Relaxed structures from a DFT study of a free-standing (100) film of 8 cation layers cut from tetragonal (P42/nmc) HfO2; indexed on a 3.6 × 3.6 × 5.2 Å cell, at -3% biaxial strain, bare

They can include metastable forms, forms that only their symmetry keeps from distorting, and reference structures, such as a clean host or a free molecule. Many lattices were held, and may come from another functional. Learned potentials proposed many of the starting structures, and made any amorphous part.

A bulk crystal (HfO2), relaxed in r2SCAN+rVV10 with the lattice of the film's plane held:
{"group": "Pmmn", "origin": 2, "cell": {"a": 3.458, "b": 3.653, "c": 5.002}, "sites": [["Hf", "2a", 0.25, 0.25, 0.7473], ["O", "2b", 0.25, 0.75, 0.0334], ["O", "2b", 0.25, 0.75, 0.5411]]}

A film (16 Hf and 32 O atoms), relaxed in r2SCAN+rVV10:
48
Lattice="5.0023 0 0 0 6.9166 0 0 0 27.3" pbc="T T F"
O 0.301 1.729 6.98
O 0.301 5.187 6.98
O 2.716 1.73 7.058
O 2.716 5.188 7.058
Hf 1.456 0 7.362
Hf 1.456 3.458 7.362
Hf 4.005 1.729 8.62
Hf 4.005 5.188 8.62
O 0.134 0 8.873
O 0.134 3.458 8.873
O 2.663 0 8.99
O 2.663 3.459 8.99
O 3.592 1.729 10.771
O 3.592 5.188 10.771
O 1.107 1.729 10.871
O 1.107 5.187 10.871
Hf 2.172 0 11.073
Hf 2.173 3.458 11.072
Hf 4.751 1.729 12.479
Hf 4.751 5.188 12.479
O 0.82 0 12.687
O 3.34 0 12.746
O 0.82 3.459 12.687
O 3.34 3.459 12.746
O 1.683 1.729 14.611
O 4.165 1.729 14.552
O 1.683 5.188 14.611
O 4.165 5.187 14.552
Hf 2.755 0 14.82
Hf 2.755 3.459 14.82
Hf 0.331 1.73 16.226
Hf 0.331 5.188 16.226
O 1.397 0 16.428
O 1.397 3.459 16.428
O 3.915 0 16.528
O 3.915 3.459 16.528
O 4.846 1.729 18.309
O 4.846 5.188 18.309
O 2.373 1.73 18.427
O 2.373 5.188 18.427
Hf 3.503 0 18.68
Hf 3.503 3.458 18.68
Hf 1.051 1.73 19.938
Hf 1.051 5.188 19.938
O 4.793 0 20.242
O 4.793 3.458 20.242
O 2.205 0.001 20.32
O 2.205 3.459 20.32

A film (16 Hf and 32 O atoms), relaxed in r2SCAN+rVV10:
48
Lattice="5.0023 0 0 0 6.9166 0 0 0 29.7" pbc="T T F"
O 1.991 4.745 6.996
O 1.431 1.64 7.856
Hf 2.494 6.527 7.852
O 3.826 1.269 7.966
Hf 2.683 3.235 8.165
O 3.805 5.149 8.547
O 1.194 6.386 9.272
Hf 0.231 1.439 9.495
O 1.375 3.543 9.724
O 3.892 3.027 9.978
Hf 4.912 5.024 10.2
O 4.06 0.028 10.544
O 1.57 1.357 11.117
Hf 2.402 3.223 11.621
O 1.352 5.304 11.812
O 3.806 4.796 11.967
Hf 2.749 6.886 12.087
O 3.577 1.868 12.59
O 1.075 3.137 13.136
Hf 0.257 5.072 13.613
O 1.312 0.221 13.774
O 3.844 6.622 13.919
Hf 4.901 1.757 14.116
O 4.087 3.682 14.582
O 1.586 4.96 15.117
Hf 2.401 6.886 15.582
O 1.343 2.023 15.778
O 3.814 1.504 15.926
Hf 2.759 3.572 16.086
O 3.578 5.506 16.562
O 1.078 6.775 17.108
Hf 0.25 1.757 17.612
O 1.308 3.847 17.732
O 3.856 3.34 17.885
Hf 4.905 5.42 18.077
O 4.074 0.37 18.582
O 1.562 1.698 19.155
Hf 2.414 3.619 19.499
O 1.393 5.617 19.72
O 3.88 5.099 19.975
Hf 2.734 0.288 20.204
O 3.697 2.257 20.429
O 1.305 3.494 21.149
Hf 0.185 5.407 21.535
O 1.329 0.456 21.735
O 3.937 0.086 21.841
Hf 4.999 2.115 21.846
O 4.497 3.896 22.704
